Relaxed structures: amorphous SiO2/HfO2 with an oxide layer of 75% Nd and 25% V

Each slab has the added oxide between SiO2 below and HfO2 above. Learned potentials melted, quenched and relaxed it. DFT then relaxed only its middle, for up to 12 steps.

A slab (Hf24Nd6O110Si24V2), relaxed in r2SCAN:
166
Lattice="10.5 0 0 0 10.5 0 0 0 29" pbc="T T F"
O 7.251 0.693 5.129
O 4.544 0.043 5.213
O 0.292 7.362 5.16
O 9.718 9.804 5.245
O 1.915 9.595 5.284
O 3.735 7.748 5.354
O 5.562 2.706 5.602
O 0.119 4.393 5.577
Si 0.486 8.895 5.729
Si 3.477 9.357 5.735
Si 5.759 1.071 5.766
Si 8.717 0.44 5.861
O 9.642 1.796 5.859
O 4.323 5.068 5.859
Si 0.344 5.976 6.056
Si 3.5 6.407 6.316
Si 5.507 4.121 6.474
O 1.92 6.02 6.534
Si 10.071 3.192 6.571
O 6.832 5.11 6.606
O 9.479 6.137 6.986
O 8.721 3.647 7.336
O 8.28 10.356 7.332
O 5.866 0.78 7.362
O 0.529 8.757 7.363
O 3.595 9.379 7.363
Si 8.234 5.179 7.473
O 4.152 6.838 7.743
O 6.113 8.684 7.748
O 0.654 3.058 7.788
O 5.189 3.599 7.982
Si 6.819 10.139 8.015
Si 4.563 8.34 8.167
O 0.574 0.648 8.359
Si 0.458 9.596 8.735
O 7.928 5.676 8.986
Si 0.623 2.092 9.067
Si 5.246 3.263 9.558
O 9.617 9.316 9.578
O 6.863 10.323 9.626
O 4.394 8.476 9.725
O 1.716 9.177 9.664
O 9.861 2.253 10.04
O 1.911 2.397 9.986
O 4.355 1.97 10.069
O 6.768 2.881 10.052
O 4.793 4.541 10.441
Si 8.367 5.782 10.563
O 9.512 4.685 10.855
O 9.042 7.217 10.927
Si 3.022 1.861 11.007
Si 9.433 8.757 11.088
Si 6.779 10.173 11.222
Si 4.501 8.153 11.28
Si 1.862 9.388 11.256
Si 9.802 3.184 11.392
O 2.618 0.328 11.514
O 7.08 5.555 11.484
Si 6.961 2.593 11.644
O 5.006 6.751 11.713
Si 5.489 5.135 11.829
O 2.939 8.284 11.82
O 5.466 9.377 11.77
O 8.177 9.554 11.774
O 0.362 9.119 11.856
O 6.435 1.077 11.968
O 8.473 2.614 12.166
O 0.523 3.002 12.364
O 3.371 2.533 12.455
O 6.091 3.603 12.536
O 4.283 5.002 13.073
O 0.078 6.283 13.244
Si 3.707 3.6 13.719
Nd 2.273 6.504 13.778
Nd 4.523 0.476 13.905
O 5.195 8.637 14.177
O 2.449 8.63 14.414
O 2.406 4.19 14.473
V 9.428 6.123 14.504
O 8.149 7.218 14.5
Nd 0.509 2.823 14.623
O 8.958 4.426 14.598
O 4.569 2.7 14.744
O 6.565 0.764 14.942
O 2.066 1.051 14.973
O 10.103 9.548 15.101
Nd 7.32 2.892 15.344
Nd 7.944 9.438 15.541
V 4.396 8.39 15.601
Hf 1.391 9.719 15.681
O 9.375 1.761 15.762
O 10.402 6.47 15.862
O 3.51 6.855 15.883
O 3.807 9.943 16.05
O 5.76 8.169 16.694
Nd 3.295 1.848 17.025
O 1.068 2.913 17.268
O 5.399 3.069 17.438
O 1.381 8.183 17.416
O 1.198 0.287 17.534
O 8.433 8.099 17.554
O 8.206 0.257 17.698
Hf 10.008 1.66 17.747
O 8.166 2.878 17.65
O 8.346 5.593 17.708
O 1.362 5.559 17.793
O 4.923 5.803 17.834
O 5.037 0.486 17.897
Hf 3.014 6.672 17.902
Hf 10.134 6.814 17.915
Hf 6.721 6.834 18.021
Hf 6.635 1.639 18.311
O 3.163 3.118 18.995
O 3.358 8.296 18.98
Hf 1.354 4.061 19.141
Hf 1.396 9.532 19.134
Hf 4.9 4.219 19.176
Hf 8.376 4.216 19.249
Hf 8.438 9.416 19.222
O 10.079 2.998 19.346
O 6.541 8.318 19.322
Hf 4.842 9.619 19.302
O 10.202 8.272 19.373
O 10.107 0.295 19.573
O 10.084 5.54 19.633
O 3.065 0.201 19.716
O 6.603 3.041 19.723
O 3.123 5.542 19.674
O 6.678 5.573 19.68
O 6.701 0.262 19.798
O 1.377 4.377 21.346
O 4.876 4.375 21.344
O 8.374 4.378 21.347
O 1.378 9.628 21.343
O 4.875 9.624 21.345
O 8.374 9.627 21.342
O 1.377 1.654 21.539
O 4.876 1.651 21.54
O 8.375 1.653 21.538
O 1.375 6.902 21.538
O 4.876 6.9 21.539
O 8.375 6.902 21.539
Hf 3.125 0.537 21.83
Hf 6.625 0.537 21.83
Hf 10.126 0.54 21.826
Hf 3.124 5.786 21.828
Hf 6.624 5.786 21.83
Hf 10.124 5.788 21.83
Hf 1.377 3.122 22.93
Hf 4.876 3.121 22.928
Hf 8.376 3.122 22.93
Hf 1.377 8.373 22.926
Hf 4.876 8.37 22.928
Hf 8.376 8.373 22.926
O 3.126 4.413 23.301
O 6.623 4.413 23.302
O 10.125 4.416 23.303
O 3.125 9.663 23.302
O 6.626 9.664 23.301
O 10.125 9.666 23.296
O 3.126 1.972 23.357
O 6.626 1.972 23.356
O 10.126 1.974 23.354
O 3.125 7.222 23.353
O 6.626 7.222 23.355
O 10.126 7.225 23.354

A slab (Hf24Nd6O110Si24V2), relaxed in r2SCAN:
166
Lattice="10.5 0 0 0 10.5 0 0 0 30" pbc="T T F"
O 6.674 5.241 5.437
O 9.338 4.465 5.577
O 5.724 2.921 5.681
O 8.583 6.984 5.666
O 5.652 0.36 5.81
O 3.814 4.537 5.892
O 0.122 8.522 5.909
O 7.84 9.416 5.905
O 0.932 2.723 5.953
Si 5.435 4.437 6.136
Si 8.158 5.497 6.066
O 5.369 8.294 6.057
O 1.144 0.239 6.152
O 3.397 1.702 6.244
O 3.029 6.829 6.273
Si 9.041 8.372 6.323
Si 5.002 1.686 6.427
Si 0.051 3.935 6.531
Si 6.322 9.556 6.471
Si 1.845 1.586 6.654
O 1.177 5.092 6.753
O 2.973 9.179 6.798
Si 1.333 9.261 6.755
Si 2.759 5.348 6.855
Si 4.019 7.942 6.889
O 5.596 4.886 7.698
O 8.157 5.403 7.694
O 9.838 3.473 7.926
O 8.956 8.503 7.945
O 5.412 1.902 7.972
O 6.14 9.698 8.089
O 1.737 1.59 8.274
O 4.577 7.365 8.325
O 0.969 8.95 8.312
O 3.217 5.222 8.437
Si 8.679 4.283 8.744
Si 4.744 5.787 8.751
O 9.903 0.354 9.007
Si 9.995 9.21 8.957
O 7.448 3.324 9.202
Si 6.133 2.383 9.353
Si 0.768 1.195 9.504
Si 5.849 9.902 9.652
O 6.587 0.868 10.006
O 9.329 5.002 9.995
O 4.256 10.015 9.99
O 5.277 5.793 10.227
O 1.718 0.273 10.443
O 0.402 2.477 10.428
O 9.753 8.536 10.404
O 5.404 3.009 10.63
O 6.504 8.771 10.613
Si 3.146 10.428 11.102
Si 9.102 4.892 11.587
O 3.814 1.172 11.916
Si 0.756 2.961 11.949
Si 9.478 7.945 11.892
O 7.821 3.983 11.953
O 8.862 6.44 12.01
O 2.353 3.334 12.21
O 10.493 4.381 12.227
Nd 5.785 5.088 12.19
O 2.777 9.298 12.183
Nd 6.614 1.741 12.304
Si 6.598 8.816 12.262
O 0.442 7.956 12.602
O 8.229 8.765 12.571
O 5.989 10.178 12.764
Si 3.472 2.392 12.937
O 5.697 7.557 12.913
O 0.264 1.928 13.053
Si 1.885 8.411 13.211
O 4.905 3.124 13.305
O 2.969 7.207 13.521
Si 4.5 7.401 14.158
O 2.865 1.811 14.309
O 7.597 4.942 14.4
O 7.437 1.166 14.504
O 1.527 9.225 14.575
O 4.903 5.91 14.687
Nd 0.7 2.618 15.146
O 9.43 7.19 15.056
O 4.495 8.647 15.146
V 8.818 5.659 15.383
O 10.079 4.585 15.648
Nd 3.21 10.455 15.635
O 9.814 0.853 15.759
V 8.1 0.948 15.983
Nd 6.027 4.432 15.999
Nd 10.228 8.98 16.283
O 7.847 9.838 16.641
O 2.184 2.108 16.808
O 7.539 2.438 16.764
O 7.743 5.801 16.787
O 1.657 9.828 17.164
O 6.386 4.249 18.429
O 9.061 7.909 18.433
O 3.746 4.31 18.468
O 1.183 7.552 18.524
O 3.528 0.624 18.631
O 6.386 0.741 18.579
O 8.96 0.759 18.594
Hf 2.499 2.626 18.628
O 1.226 4.324 18.553
O 3.711 7.639 18.632
O 6.518 7.725 18.589
O 8.905 4.2 18.732
Hf 7.57 9.499 18.815
Hf 7.614 2.486 18.881
Hf 7.646 5.986 18.86
Hf 2.464 9.268 18.868
Hf 2.364 5.954 19.03
O 0.897 2.233 19.857
Hf 4.986 0.723 20.087
Hf 5.042 4.215 20.087
Hf 10.335 4.165 20.071
Hf 5.109 7.72 20.119
Hf 10.265 7.719 20.061
O 0.881 9.587 20.073
Hf 10.135 0.704 20.183
O 6.18 2.513 20.331
O 6.186 5.93 20.326
O 6.152 9.489 20.328
O 0.92 5.956 20.45
O 3.655 2.518 20.492
O 8.909 6.094 20.494
O 8.851 9.446 20.548
O 8.921 2.449 20.598
O 3.651 5.92 20.59
O 3.665 9.425 20.595
O 4.799 0.712 22.23
O 10.051 0.72 22.234
O 4.793 4.215 22.225
O 10.044 4.229 22.231
O 4.801 7.71 22.233
O 10.053 7.734 22.242
O 2.27 0.718 22.427
O 7.52 0.719 22.43
O 2.264 4.218 22.418
O 7.516 4.224 22.425
O 2.271 7.721 22.43
O 7.522 7.723 22.437
Hf 3.38 2.469 22.707
Hf 8.63 2.474 22.711
Hf 3.384 5.968 22.708
Hf 8.634 5.973 22.721
Hf 3.386 9.469 22.713
Hf 8.639 9.473 22.725
Hf 0.797 0.722 23.819
Hf 6.046 0.717 23.818
Hf 0.796 4.222 23.814
Hf 6.042 4.218 23.813
Hf 0.802 7.723 23.825
Hf 6.047 7.716 23.821
O 1.94 2.473 24.237
O 4.745 2.468 24.184
O 7.187 2.47 24.236
O 9.996 2.481 24.185
O 1.946 5.968 24.236
O 4.749 5.961 24.187
O 7.192 5.966 24.246
O 10.004 5.977 24.195
O 1.945 9.474 24.242
O 4.75 9.465 24.191
O 7.192 9.47 24.248
O 10.002 9.481 24.205

A slab (Hf24Nd6O110Si24V2), relaxed in r2SCAN:
166
Lattice="10.5 0 0 0 10.5 0 0 0 30" pbc="T T F"
O 9.456 5.36 5.434
O 4.896 7.964 5.43
O 6.75 5.894 5.455
O 4.37 0.25 5.73
O 0.571 7.324 5.73
O 1.628 4.806 5.816
O 2.514 9.02 5.832
O 4.18 5.397 5.888
Si 5.356 6.507 6.049
O 6.089 2.103 6.197
O 3.513 2.834 6.175
Si 0.357 5.767 6.169
Si 4.083 9.208 6.154
O 0.042 10.028 6.184
Si 8.049 5.33 6.261
Si 1.043 8.726 6.391
Si 4.574 1.642 6.548
Si 3.06 4.377 6.489
O 7.927 3.803 6.769
O 8.487 1.21 6.966
Si 7.349 2.369 7.177
Si 9.803 0.37 7.388
O 8.207 6.273 7.581
O 5.62 6.753 7.632
O 4.476 9.098 7.735
O 0.142 5.611 7.79
O 1.114 8.47 7.983
O 0.369 1.413 8.093
O 2.906 4.525 8.112
O 4.504 1.344 8.153
O 9.441 9.755 8.517
Si 4.758 7.742 8.569
O 6.78 2.412 8.714
Si 9.351 6.058 8.695
O 3.315 7.041 8.735
Si 0.017 8.71 9.141
Si 2.838 5.593 9.323
Si 5.587 1.525 9.372
O 9.502 7.479 9.369
Si 0.263 1.88 9.674
O 0.763 3.401 9.68
O 9.301 5.044 9.939
O 5.681 7.913 9.915
O 6.257 0.241 10.043
O 1.437 5.788 10.129
O 9.291 1.671 10.258
O 3.905 5.018 10.404
O 4.895 2.499 10.456
Si 0.292 4.674 10.528
O 0.15 9.28 10.607
Nd 8.393 10.234 10.631
O 1.288 1.143 10.697
Si 4.103 3.639 11.22
Si 5.942 7.833 11.51
O 2.705 3.042 11.751
Si 2.179 1.533 11.95
O 3.371 0.451 11.982
O 6.124 6.295 11.955
O 0.171 4.493 12.111
O 7.38 8.494 12.138
O 4.717 8.599 12.193
O 4.868 4.023 12.572
Si 4.015 9.832 12.945
Si 5.7 5.266 13.128
O 1.403 1.617 13.432
O 7.046 4.465 13.675
O 5.205 0.116 13.765
V 8.156 8.072 13.811
O 2.88 9.293 13.917
O 8.966 6.61 13.992
Nd 10.295 4.647 14.187
O 4.965 6.023 14.307
O 9.251 9.189 14.507
Si 4.985 1.111 15.008
Si 1.908 1.783 14.979
O 3.533 1.844 14.992
O 6.224 2.167 14.966
Si 7.018 3.563 15.01
O 6.942 8.131 14.964
O 8.606 3.442 15.417
Nd 1.395 8.747 15.377
O 1.45 6.02 15.498
O 1.392 3.246 15.62
O 1.185 0.68 15.939
O 6.518 4.455 16.282
O 5.046 0.279 16.384
Nd 5.209 6.568 16.398
V 1.86 4.914 16.705
O 3.481 4.875 16.694
O 3.316 8.247 16.677
Nd 8.27 9.028 16.8
O 10.321 4.608 17.01
O 10.367 8.005 17.024
Hf 8.351 4.859 17.138
O 7.614 6.798 17.134
Hf 4.187 9.594 17.732
Nd 0.151 2.32 17.81
O 5.969 8.623 18.104
O 2.159 3.228 18.448
O 8.415 3.26 18.387
O 1.654 5.778 18.421
O 2.539 0.376 18.537
O 8.499 0.537 18.548
O 5.341 3.173 18.843
O 5.603 5.892 18.776
Hf 0.072 7.072 18.767
O 5.346 0.669 18.958
O 8.826 5.79 18.988
O 8.895 8.373 19.096
Hf 7.001 2.01 19.194
Hf 3.671 2.076 19.205
Hf 7.106 7.148 19.241
O 1.008 8.385 19.814
O 3.808 8.908 19.782
O 0.12 3.378 20.072
Hf 1.898 4.657 20.233
Hf 5.277 4.695 20.345
Hf 2.001 9.944 20.318
Hf 8.815 9.977 20.292
Hf 8.97 4.4 20.446
Hf 5.42 9.815 20.471
O 7.18 3.36 20.644
O 7.016 8.665 20.64
O 0.128 0.388 20.682
O 3.52 3.396 20.653
O 7.186 0.715 20.821
O 0.171 5.874 20.789
O 3.589 5.853 20.813
O 3.64 0.752 20.893
O 7.072 5.917 20.885
O 1.879 4.758 22.482
O 5.386 4.758 22.484
O 8.88 4.755 22.486
O 1.879 10.007 22.482
O 5.389 10.007 22.483
O 8.88 10.006 22.486
O 1.878 2.031 22.675
O 5.381 2.032 22.676
O 8.878 2.03 22.682
O 1.881 7.282 22.674
O 5.383 7.282 22.678
O 8.881 7.281 22.68
Hf 0.128 0.916 22.968
Hf 3.631 0.918 22.966
Hf 7.13 0.915 22.971
Hf 0.13 6.167 22.968
Hf 3.631 6.168 22.966
Hf 7.132 6.165 22.97
Hf 1.88 3.502 24.064
Hf 5.381 3.502 24.066
Hf 8.879 3.501 24.069
Hf 1.882 8.752 24.064
Hf 5.384 8.752 24.067
Hf 8.883 8.751 24.069
O 0.129 4.794 24.44
O 3.629 4.794 24.436
O 7.13 4.792 24.443
O 0.131 10.044 24.441
O 3.632 10.044 24.434
O 7.131 10.042 24.445
O 0.131 2.353 24.493
O 3.628 2.354 24.49
O 7.127 2.351 24.496
O 0.134 7.603 24.492
O 3.631 7.604 24.491
O 7.132 7.601 24.495

A slab (Hf24Nd6O110Si24V2), relaxed in r2SCAN:
166
Lattice="10.5 0 0 0 10.5 0 0 0 30" pbc="T T F"
O 3.771 7.743 5.408
O 9.585 5.311 5.512
O 9.465 2.635 5.635
O 9.933 0.17 5.686
O 1.26 6.575 5.685
O 5.697 9.625 5.689
O 1.648 9.165 5.786
O 7.476 1.032 6.049
Si 2.315 7.725 6.104
O 9.752 8.157 6.065
Si 10.224 6.617 6.25
O 6.062 6.858 6.179
Si 5.131 8.196 6.195
Si 9.016 1.282 6.402
O 4.958 1.707 6.385
Si 9.757 3.975 6.44
Si 0.182 9.459 6.402
Si 6.038 0.501 6.512
O 5.662 4.224 6.754
O 0.708 3.971 7.157
Si 4.71 3.021 7.323
O 3.136 3.356 7.351
Si 5.891 5.716 7.353
O 8.655 4.036 7.628
O 2.402 7.455 7.714
O 9.818 6.382 7.821
O 4.741 8.423 7.766
O 9.345 1.273 8.023
O 0.458 9.829 7.978
O 6.136 0.165 8.071
Si 1.774 3.389 8.222
O 4.539 5.926 8.245
O 7.151 5.95 8.342
Si 8.667 5.42 8.462
Si 3.788 7.325 8.521
O 1.317 1.88 8.653
Si 0.189 0.711 8.812
O 5.104 2.772 8.868
O 1.926 4.282 9.577
Si 5.797 10.324 9.592
O 6.747 9.052 9.976
O 4.268 10.146 10.034
O 8.708 5.279 10.084
O 3.76 7.373 10.159
O 0.066 0.425 10.38
O 6.429 1.124 10.387
Si 5.699 2.542 10.357
O 6.727 3.709 10.864
O 6.164 6.278 10.928
O 0.283 2.934 10.996
Si 7.38 5.182 11.039
Si 1.355 4.136 11.106
Si 4.591 6.499 11.314
O 4.508 2.469 11.461
O 4.033 5.011 11.489
Si 7.31 8.969 11.485
Si 0.408 1.424 11.626
O 0.948 5.592 11.653
O 8.282 7.67 11.688
O 8.33 10.202 11.719
Nd 3.281 9.54 11.925
O 2.254 3.505 12.316
Si 3.857 3.644 12.368
O 1.621 8.073 12.403
O 1.609 0.789 12.487
O 6.074 9.072 12.51
O 7.963 5.295 12.594
O 9.697 1.617 12.734
O 4.288 7.348 12.651
Si 1.035 6.687 12.86
Si 8.413 0.63 12.998
Si 8.49 6.836 13.062
O 7.135 1.44 13.502
O 10.029 6.739 13.49
O 4.385 3.661 13.864
Hf 5.719 7.792 14.175
O 1.672 6.086 14.307
O 7.706 7.465 14.273
Nd 6.764 3.722 14.38
O 8.91 10.336 14.351
O 5.74 5.779 14.457
Nd 0.303 1.277 14.946
O 5.958 9.589 15.242
Nd 3.749 5.497 15.469
Hf 7.312 0.488 15.55
O 8.774 2.177 15.619
O 4.315 7.649 15.623
O 5.977 1.971 15.808
V 0.446 6.203 15.762
O 2.426 0.65 15.893
O 9.877 4.895 15.858
O 10.105 7.607 16.198
O 0.124 10.137 16.646
O 7.178 4.186 16.663
O 1.544 6.015 17.008
O 0.469 2.548 17.145
Hf 8.991 3.443 17.138
O 7.764 9.855 17.221
V 1.768 10.326 17.174
O 4.386 4.297 17.34
Nd 4.996 9.082 17.303
O 2.61 8.929 17.461
Hf 5.829 2.835 17.579
Hf 9.296 8.734 17.687
O 4.915 0.999 18.055
O 7.711 2.209 18.312
O 8.497 7.112 18.501
O 4.57 6.802 18.64
O 1.72 0.75 18.707
Hf 0.931 2.689 19.063
O 9.75 3.711 19.103
O 2.142 4.263 19.232
O 0.115 9.001 19.249
Hf 4.035 4.831 19.268
O 4.994 3.129 19.563
Nd 1.336 6.835 19.561
O 5.237 9.537 19.698
Hf 4.875 1.036 20.038
O 7.513 4.325 20.117
Hf 8.175 6.153 20.189
Hf 8.287 2.532 20.264
O 2.661 8.716 20.26
Hf 4.632 7.808 20.385
Hf 1.38 10.161 20.436
O 10.227 1.433 20.521
O 2.985 0.976 20.815
O 6.723 1.308 20.792
O 3.252 6.202 20.766
O 10.054 6.32 20.807
O 6.403 6.793 20.812
O 1.297 2.607 22.449
O 4.803 2.606 22.443
O 8.301 2.607 22.446
O 1.302 7.858 22.459
O 4.804 7.859 22.46
O 8.305 7.861 22.461
O 1.301 0.08 22.647
O 4.802 0.079 22.646
O 1.303 5.332 22.647
O 4.803 5.332 22.643
O 8.302 5.335 22.648
O 8.302 0.08 22.654
Hf 3.052 1.196 22.93
Hf 6.551 1.195 22.931
Hf 10.051 1.198 22.935
Hf 3.053 6.449 22.94
Hf 6.552 6.45 22.94
Hf 10.053 6.45 22.942
Hf 1.302 3.861 24.034
Hf 4.802 3.859 24.028
Hf 8.3 3.859 24.032
Hf 1.302 9.114 24.042
Hf 4.801 9.114 24.043
Hf 8.302 9.112 24.046
O 3.053 2.568 24.399
O 6.551 2.565 24.4
O 10.048 2.567 24.407
O 3.052 7.82 24.413
O 6.553 7.817 24.415
O 10.055 7.82 24.417
O 3.053 5.008 24.461
O 6.55 5.007 24.461
O 10.052 5.008 24.461
O 3.052 10.263 24.464
O 6.548 10.261 24.467
O 10.053 10.263 24.468

A slab (Hf24Nd6O110Si24V2), relaxed in r2SCAN:
166
Lattice="10.5 0 0 0 10.5 0 0 0 30" pbc="T T F"
O 0.125 0.099 5.464
O 0.422 7.996 5.521
O 2.744 9.601 5.67
O 8.546 9.056 5.767
O 8.246 1.367 5.888
Si 1.164 9.407 5.929
O 8.871 6.288 6.031
O 7.656 3.997 6.072
Si 9.131 0.048 6.17
Si 9.46 7.758 6.251
O 4.395 0.877 6.62
O 6.388 6.367 6.608
O 4.925 8.612 6.685
Si 7.702 5.45 6.807
Si 7.792 2.586 6.878
Si 3.871 9.848 6.855
O 3.899 6.18 7.328
O 3.931 3.467 7.432
Si 5.206 7.167 7.368
O 6.352 2.299 7.531
O 1.158 9.436 7.541
Si 4.771 2.083 7.663
O 9.299 10.493 7.8
O 9.624 7.905 7.887
O 8.867 2.793 8.089
Si 3.706 4.853 8.264
Si 10.282 9.322 8.347
O 7.91 5.144 8.412
O 3.472 9.816 8.443
O 5.641 7.363 8.933
O 2.251 5.004 8.962
O 4.45 1.598 9.177
Si 8.786 3.986 9.2
O 4.849 4.941 9.43
O 10.286 4.355 9.516
Si 3.684 0.288 9.667
O 2.188 0.8 9.937
O 10.495 9.696 9.914
Si 1.157 4.913 10.137
Si 5.214 6.348 10.171
O 7.927 3.702 10.563
O 0.759 6.393 10.725
Si 1.085 0.014 10.803
O 4.499 9.997 10.787
O 1.673 3.797 11.198
O 6.53 5.896 11.284
O 4.226 6.865 11.263
O 8.738 6.958 11.545
O 1.89 9.416 11.643
O 0.638 1.264 11.745
O 6.588 8.715 11.737
O 5.547 3.394 11.842
Si 6.977 4.193 11.785
Si 10.296 6.765 11.997
Si 5.374 9.788 12.109
Si 1.64 2.494 12.179
Si 7.278 7.275 12.156
O 3.226 2.085 12.424
O 5.654 0.826 12.626
Si 4.83 2.261 12.817
O 10.459 8.198 12.781
O 10.492 5.468 12.937
Si 1.532 8.609 12.996
O 7.614 4.272 13.227
O 2.218 7.211 13.162
O 4.525 9.115 13.333
O 0.854 2.993 13.518
Nd 4.164 6.451 13.578
O 7.042 7.066 13.718
Si 0.918 4.571 13.93
O 2.509 4.783 14.136
O 2.028 9.591 14.191
O 5.016 2.693 14.356
Si 3.581 9.51 14.663
O 7.703 10.11 14.842
O 0.029 4.764 15.293
O 3.968 0.293 15.488
Nd 8.037 4.238 15.515
O 0.13 7.579 15.525
O 3.859 8.146 15.509
Nd 8.203 8.183 15.501
Nd 6.167 0.781 15.821
O 4.606 5.649 15.806
O 9.268 2.224 15.925
Nd 3.558 3.71 15.935
O 0.378 10.398 16.045
V 0.281 6.214 16.434
V 0.164 1.492 16.473
O 1.628 2.456 16.594
O 6.864 6.274 16.623
O 6.64 2.88 16.813
O 1.936 5.745 16.801
Hf 5.024 7.234 16.923
O 6.289 8.928 16.928
O 9.216 5.911 17.07
Nd 1.66 9.433 17.849
O 0.223 1.171 18.239
O 0.601 7.33 18.241
O 5.751 0.702 18.345
O 3.377 7.59 18.308
O 3.296 4.009 18.442
O 2.954 0.765 18.533
O 8.497 4.018 18.527
Hf 7.544 5.927 18.503
O 8.43 7.924 18.486
O 8.21 0.664 18.58
O 0.741 4.218 18.656
Hf 7.038 2.495 18.778
Hf 7.034 9.477 18.815
Hf 1.803 2.455 18.85
Hf 1.925 5.866 18.862
O 5.893 7.215 18.949
O 6.08 4.552 19.079
O 0.328 9.505 19.767
Hf 4.391 0.658 19.946
Hf 9.649 0.698 20.044
Hf 9.823 7.741 19.991
Hf 4.484 4.04 20.089
Hf 9.801 4.162 20.093
Hf 4.352 7.859 20.117
O 5.589 2.344 20.229
O 5.616 9.475 20.226
O 0.412 2.372 20.372
O 3.397 5.925 20.437
O 0.509 6.013 20.371
O 8.438 5.975 20.421
O 3.1 2.449 20.515
O 8.366 2.443 20.524
O 3.119 9.412 20.486
O 8.381 9.447 20.552
O 4.298 0.688 22.169
O 9.55 0.69 22.181
O 4.298 4.195 22.174
O 9.549 4.192 22.182
O 4.297 7.688 22.171
O 9.55 7.686 22.181
O 1.771 0.688 22.367
O 7.022 0.689 22.371
O 1.768 4.192 22.361
O 7.023 4.19 22.371
O 1.768 7.686 22.367
O 7.022 7.69 22.373
Hf 2.887 2.441 22.649
Hf 8.14 2.439 22.661
Hf 2.888 5.939 22.654
Hf 8.14 5.941 22.665
Hf 2.886 9.437 22.651
Hf 8.138 9.44 22.663
Hf 0.305 0.688 23.762
Hf 5.548 0.688 23.755
Hf 0.306 4.189 23.762
Hf 5.552 4.19 23.759
Hf 0.303 7.687 23.765
Hf 5.547 7.689 23.759
O 4.255 2.44 24.123
O 9.509 2.439 24.136
O 4.254 5.948 24.132
O 9.507 5.945 24.141
O 4.255 9.441 24.124
O 9.511 9.441 24.134
O 1.452 2.442 24.178
O 6.696 2.439 24.183
O 1.452 5.934 24.185
O 6.695 5.938 24.187
O 1.453 9.436 24.184
O 6.697 9.44 24.187
